Relaxed surfaces of CaCdS2O8 (I-4m2)

Miller indices refer to the conventional cell with roughly a = 7.0 Å, c = 6.0 Å. A slab's termination, or an adsorbate's site, needn't be the most stable one. Unless it was free, the lattice is the bulk crystal's, which may come from another functional.

A (100) slab (3 Ca, 3 Cd, 24 O and 6 S atoms), relaxed in r2SCAN:
36
Lattice="6.0105 0 0 0 6.9823 0 0 0 24.3618" pbc="T T F"
O 0.619 0 7.499
O 0.83 3.491 7.502
S 1.572 0 8.611
O 2.501 1.169 8.573
O 5.013 2.32 8.642
S 5.942 3.491 8.646
O 5.013 4.662 8.642
O 2.501 5.813 8.573
Ca 2.894 3.491 8.735
Cd 4.628 0 8.757
O 0.763 0 9.867
O 0.785 3.491 9.873
O 3.937 0 11.003
O 3.57 3.491 11.003
Ca 0.048 0 12.181
S 3.037 0 12.181
O 2.146 1.182 12.181
O 5.369 2.31 12.181
Cd 1.457 3.491 12.181
S 4.472 3.491 12.181
O 5.369 4.672 12.181
O 2.146 5.8 12.181
O 3.937 0 13.359
O 3.57 3.491 13.358
O 0.763 0 14.495
O 0.785 3.491 14.489
Cd 4.628 0 15.605
Ca 2.894 3.491 15.627
O 5.013 2.32 15.719
S 5.942 3.491 15.716
O 5.013 4.662 15.719
S 1.572 0 15.751
O 2.501 1.169 15.789
O 2.501 5.813 15.789
O 0.619 0 16.863
O 0.83 3.491 16.86

A (310) slab (5 Ca, 5 Cd, 40 O and 10 S atoms), relaxed in r2SCAN with the first 24 atoms held:
60
Lattice="6.0105 0 0 -3.0052 11.04 0 0 0 27.194" pbc="T T F"
O 2.4 4.431 11.568
S 1.503 3.312 11.941
Cd 4.508 3.312 11.941
O -2.109 10.667 11.926
O 0.896 6.997 11.956
O 2.4 2.193 12.314
O 5.115 1.119 12.672
S 0 0 13.045
Ca 3.005 0 13.045
O 3.61 7.355 13.03
O 0.605 3.685 13.06
O 2.109 9.921 13.418
O -0.605 8.847 13.776
O 3.901 4.043 14.134
S -1.503 7.728 14.149
Cd 1.503 7.728 14.149
O 0.896 0.373 14.164
O -0.605 6.609 14.522
O 2.109 5.535 14.88
O 3.61 0.731 15.238
Ca 0 4.416 15.253
S 3.005 4.416 15.253
O 3.61 8.101 15.268
O 2.109 3.297 15.626
O 4.045 1.888 7.521
O 2.153 3.277 8.231
S 3.101 2.215 8.595
O 0.74 9.531 8.573
Ca 0.091 2.139 8.717
O 2.228 1.045 8.97
O 2.63 10.967 9.236
S 1.678 9.879 9.639
O 0.877 6.23 9.713
O 3.973 2.61 9.758
Cd -1.27 9.943 9.791
O 2.6 8.756 9.982
O -0.913 7.735 10.453
O 0.608 2.933 10.824
S 0.006 6.613 10.816
O 0.863 10.287 10.821
Ca 2.965 6.628 10.868
O -0.932 5.513 11.194
O -0.573 2.217 16.022
Cd 1.53 1.078 16.309
S 4.481 1.127 16.395
O 3.903 4.801 16.369
O 0.642 8.502 16.367
O 5.387 0.008 16.784
O -1.135 9.996 17.184
O 0.614 5.047 17.444
Ca 2.761 8.832 17.426
O 3.574 1.522 17.472
S -0.192 8.891 17.54
O -1.124 7.782 17.93
O 2.195 6.735 18.28
Cd 4.424 5.591 18.476
S 1.411 5.507 18.627
O 0.708 9.265 18.618
O 2.444 4.527 19.039
O 0.391 5.746 19.675

A (110) slab (3 Ca, 3 Cd, 24 O and 6 S atoms), relaxed in r2SCAN with the first 12 atoms held:
36
Lattice="5.7799 0 0 -2.6548 5.1342 0 0 0 29.0312" pbc="T T F"
O 2.644 1.2 12.447
O 0.481 3.934 12.447
S 2.89 0 13.281
Cd -1.327 2.567 13.281
O 4.069 0.333 14.115
O -0.944 4.801 14.115
O 0.384 2.235 14.916
O 2.741 2.899 14.916
Ca 0 0 15.75
S 1.563 2.567 15.75
O 1.809 1.368 16.584
O 1.316 3.766 16.584
O 4.515 1.331 7.454
O -1.39 3.803 7.454
S -1.327 2.567 8.272
Cd 2.89 0 8.432
O 3.231 2.375 9.121
O -0.106 2.759 9.121
O 1.192 0.299 10.007
O 1.933 4.835 10.007
S 0 0 10.835
Ca 1.563 2.567 10.8
O -0.223 1.203 11.667
O 3.348 3.931 11.667
O 4.684 1.364 17.375
O -1.559 3.771 17.375
Cd 2.89 0 18.233
S -1.327 2.567 18.205
O 3.266 2.253 19.037
O -0.141 2.881 19.037
O 1.21 0.277 19.9
O 1.915 4.857 19.9
Ca 1.563 2.567 20.597
S 0 0 20.755
O -0.169 1.216 21.562
O 3.294 3.919 21.562
